Relaxed surfaces of Hf2NiP (P21/m)

Miller indices refer to the conventional cell with roughly a = 5.1 Å, b = 3.6 Å, c = 7.4 Å, beta = 109.4°. A slab's termination, or an adsorbate's site, needn't be the most stable one. Unless it was free, the lattice is the bulk crystal's, which may come from another functional.

A (012) slab (12 Hf, 6 Ni and 6 P atoms), relaxed in RPBE:
24
Lattice="5.2213 0 0 -2.5099 10.1101 0 0 0 20.9111" pbc="T T F"
P 2.599 8.551 7.477
Ni 1.29 3.476 7.697
Hf -0.01 1.021 7.834
Hf 1.282 6.148 7.831
P 2.682 1.655 8.078
Ni -1.29 6.818 8.266
Hf 0.079 9.093 8.264
Hf 3.959 4.153 8.354
Ni 1.358 0.941 9.966
P 2.604 5.979 10.054
Hf 1.283 3.622 10.199
Hf 2.658 8.654 10.225
Hf 3.939 1.556 10.712
Hf 0.054 6.633 10.686
Ni 3.863 4.236 10.945
P 0.108 9.308 10.857
Hf 1.262 1.024 12.557
Hf 2.632 6.194 12.647
Ni -1.22 8.469 12.645
P 2.539 3.522 12.833
Hf 0.01 4.156 13.077
Hf 1.43 9.14 13.08
Ni 3.931 1.701 13.214
P 0.113 6.737 13.434

A (012) slab with N added as an adsorbate (12 Hf, 1 N, 6 Ni and 6 P atoms), relaxed in RPBE with the first 12 atoms held:
25
Lattice="5.2213 0 0 -2.5099 10.1101 0 0 0 20.9111" pbc="T T F"
P 2.599 8.551 6.227
Ni 1.29 3.476 6.447
Hf -0.01 1.021 6.584
Hf 1.282 6.148 6.581
P 2.682 1.655 6.828
Ni -1.29 6.818 7.016
Hf 0.079 9.093 7.014
Hf 3.959 4.153 7.104
Ni 1.358 0.941 8.716
P 2.604 5.979 8.804
Hf 1.283 3.622 8.949
Hf 2.658 8.654 8.975
Hf 0.064 6.63 9.432
Hf 3.94 1.584 9.486
P 0.127 9.329 9.626
Ni 3.857 4.238 9.659
Ni -1.193 8.343 11.321
Hf 1.264 0.943 11.448
Hf 2.645 6.127 11.395
P 2.543 3.486 11.539
Hf -0.011 4.102 11.778
Hf 1.439 9.055 11.899
Ni 3.831 1.777 12.16
P 0.123 6.646 12.188
N 4.974 0.495 12.729

A (012) slab with O added as an adsorbate (12 Hf, 6 Ni, 1 O and 6 P atoms), relaxed in RPBE with the first 12 atoms held:
25
Lattice="5.2213 0 0 -2.5099 10.1101 0 0 0 20.9111" pbc="T T F"
P 2.599 8.551 6.227
Ni 1.29 3.476 6.447
Hf -0.01 1.021 6.584
Hf 1.282 6.148 6.581
P 2.682 1.655 6.828
Ni -1.29 6.818 7.016
Hf 0.079 9.093 7.014
Hf 3.959 4.153 7.104
Ni 1.358 0.941 8.716
P 2.604 5.979 8.804
Hf 1.283 3.622 8.949
Hf 2.658 8.654 8.975
Hf 0.059 6.63 9.425
Hf 3.923 1.551 9.477
P 0.091 9.308 9.605
Ni 3.915 4.23 9.661
P 2.668 3.549 11.44
Hf 2.644 6.194 11.377
Ni -1.249 8.467 11.397
Hf 1.28 1.078 11.462
Hf 1.382 9.075 11.823
Hf 0.076 4.08 11.908
Ni 3.833 1.623 12.066
P 0.113 6.709 12.185
O 0.305 2.272 12.84
